Relaxed crystal structures

Sb2SeS2 (Pnma), relaxed in r2SCAN+rVV10:
{"group": "Pnma", "cell": {"a": 11.726, "b": 3.883, "c": 11.27}, "sites": [["Sb", "4c", 0.0291, 0.25, 0.1706], ["Sb", "4c", 0.3542, 0.25, 0.9701], ["S", "4c", 0.0438, 0.25, 0.6236], ["Se", "4c", 0.2142, 0.25, 0.3074], ["S", "4c", 0.3796, 0.25, 0.5584]]}

Co2TaTe2 (Pnma), relaxed in r2SCAN+rVV10:
{"group": "Pnma", "cell": {"a": 6.711, "b": 3.226, "c": 18.063}, "sites": [["Ta", "4c", 0.0993, 0.25, 0.2697], ["Co", "4c", 0.4046, 0.75, 0.3163], ["Co", "4c", 0.7934, 0.75, 0.3168], ["Te", "4c", 0.0996, 0.75, 0.4026], ["Te", "4c", 0.598, 0.25, 0.4007]]}

TaNi2Te2 (Pnma), relaxed in r2SCAN:
{"group": "Pnma", "cell": {"a": 6.444, "b": 3.567, "c": 18.084}, "sites": [["Ta", "4c", 0.0978, 0.25, 0.2749], ["Ni", "4c", 0.4025, 0.75, 0.3127], ["Ni", "4c", 0.792, 0.75, 0.3133], ["Te", "4c", 0.0979, 0.75, 0.3998], ["Te", "4c", 0.5963, 0.25, 0.386]]}

NiCoTaTe2 (Pnma), relaxed in r2SCAN+rVV10:
{"group": "Pnma", "cell": {"a": 6.545, "b": 3.413, "c": 17.628}, "sites": [["Ta", "4c", 0.095, 0.25, 0.2714], ["Co", "4c", 0.4017, 0.75, 0.3139], ["Ni", "4c", 0.7858, 0.75, 0.3182], ["Te", "4c", 0.0942, 0.75, 0.4032], ["Te", "4c", 0.5897, 0.25, 0.3972]]}

TaNi2TeSe (Pnma), relaxed in r2SCAN+rVV10:
{"group": "Pnma", "cell": {"a": 6.399, "b": 3.502, "c": 16.489}, "sites": [["Ta", "4c", 0.0936, 0.25, 0.2779], ["Ni", "4c", 0.3995, 0.75, 0.3191], ["Ni", "4c", 0.7872, 0.75, 0.3197], ["Se", "4c", 0.0933, 0.75, 0.3987], ["Te", "4c", 0.5935, 0.25, 0.4011]]}

NiRhTaTe2 (Pnma), relaxed in r2SCAN:
{"group": "Pnma", "cell": {"a": 6.754, "b": 3.499, "c": 18.063}, "sites": [["Ta", "4c", 0.0878, 0.25, 0.2721], ["Rh", "4c", 0.3975, 0.75, 0.315], ["Ni", "4c", 0.782, 0.75, 0.3185], ["Te", "4c", 0.0804, 0.75, 0.4007], ["Te", "4c", 0.6033, 0.25, 0.3975]]}

Ni2TiTe2 (Pnma), relaxed in r2SCAN:
{"group": "Pnma", "cell": {"a": 6.451, "b": 3.537, "c": 17.696}, "sites": [["Ti", "4c", 0.0941, 0.25, 0.2741], ["Ni", "4c", 0.402, 0.75, 0.3141], ["Ni", "4c", 0.7856, 0.75, 0.3149], ["Te", "4c", 0.0943, 0.75, 0.4002], ["Te", "4c", 0.5926, 0.25, 0.3904]]}
